Relaxed structures: Im-3m Na(110) on Fm-3m Fe3Al(110)

2 cells of Na(110) on 1 of Fe3Al(110), with [001] along [1-10]; the film is strained by −2.7% and −2.7% in the plane and +2.3% along its normal. The learned potential PET-MAD placed the film on the substrate, for up to three pairs of terminations. DFT then relaxed up to 6 Å on each side of the interface, with the rest of the substrate held and the rest of the film rigid, and the same atoms of each slab alone.

The interface (6 Al, 18 Fe and 8 Na atoms), relaxed in r2SCAN+rVV10:
32
Lattice="4.0691 0 0 0 5.7546 0 0 0 35.84" pbc="T T F"
Al 2.035 0 6.942
Fe 0 1.439 6.942
Fe 2.035 2.877 6.942
Fe 0 4.316 6.942
Fe 0 0 8.977
Fe 2.035 1.439 8.977
Al 0 2.877 8.977
Fe 2.035 4.316 8.977
Al 2.035 0 11.012
Fe 0 1.439 11.012
Fe 2.035 2.877 11.012
Fe 0 4.316 11.012
Fe 4.069 0.001 13.055
Fe 2.034 1.446 13.051
Al 0 2.878 13.062
Fe 2.035 4.31 13.051
Al 2.034 0.001 15.075
Fe 4.068 1.447 15.097
Fe 2.033 2.879 15.101
Fe 4.068 4.31 15.098
Fe 4.067 0.001 17.02
Fe 2.015 1.416 17.177
Al 4.066 2.879 17.169
Fe 2.049 4.343 17.178
Na 3.12 1.388 19.84
Na 0.95 4.354 19.847
Na 1.024 1.585 22.94
Na 3.037 4.459 22.95
Na 3.047 1.579 25.994
Na 1.013 4.456 25.994
Na 1.017 1.584 28.944
Na 3.051 4.461 28.944

The slab of Fm-3m Fe3Al(110) alone (6 Al and 18 Fe atoms), relaxed in r2SCAN+rVV10:
24
Lattice="4.0691 0 0 0 5.7546 0 0 0 24" pbc="T T F"
Al 2.035 0 6.914
Fe 0 1.439 6.914
Fe 2.035 2.877 6.914
Fe 0 4.316 6.914
Fe 0 0 8.948
Fe 2.035 1.439 8.948
Al 0 2.877 8.948
Fe 2.035 4.316 8.948
Al 2.035 0 10.983
Fe 0 1.439 10.983
Fe 2.035 2.877 10.983
Fe 0 4.316 10.983
Fe 4.066 0 13.034
Fe 2.032 1.45 13.028
Al 4.066 2.877 13.032
Fe 2.032 4.304 13.028
Al 2.03 0 15.038
Fe 4.064 1.457 15.073
Fe 2.03 2.877 15.099
Fe 4.064 4.298 15.073
Fe 4.063 0 16.954
Fe 2.028 1.355 17.178
Al 4.063 2.877 17.176
Fe 2.028 4.399 17.178

The strained slab of Im-3m Na(110) alone (8 Na atoms), relaxed in r2SCAN+rVV10:
8
Lattice="4.0691 0 0 0 5.7546 0 0 0 22.4" pbc="T T F"
Na 3.052 1.589 6.652
Na 1.018 4.466 6.652
Na 1.016 1.587 9.692
Na 3.05 4.464 9.692
Na 3.05 1.58 12.694
Na 1.016 4.457 12.694
Na 1.019 1.585 15.644
Na 3.054 4.462 15.644
